Relaxed surfaces of InNLi (P-3m1)

Miller indices refer to the conventional cell with roughly a = 3.5 Å, c = 7.2 Å. A slab's termination, or an adsorbate's site, needn't be the most stable one. Unless it was free, the lattice is the bulk crystal's, which may come from another functional.

A (0001) slab (4 In, 4 Li and 4 N atoms), relaxed in r2SCAN:
12
Lattice="3.4053 0 0 -1.7027 2.9491 0 0 0 28.8836" pbc="T T F"
Li 0 1.966 7.187
N 1.703 0.983 7.98
In 0 0 9.083
In 0 0 11.89
N 0 1.966 12.99
Li 1.703 0.983 13.798
Li 0 1.966 15.085
N 1.703 0.983 15.893
In 0 0 16.994
In 0 0 19.8
N 0 1.966 20.904
Li 1.703 0.983 21.696
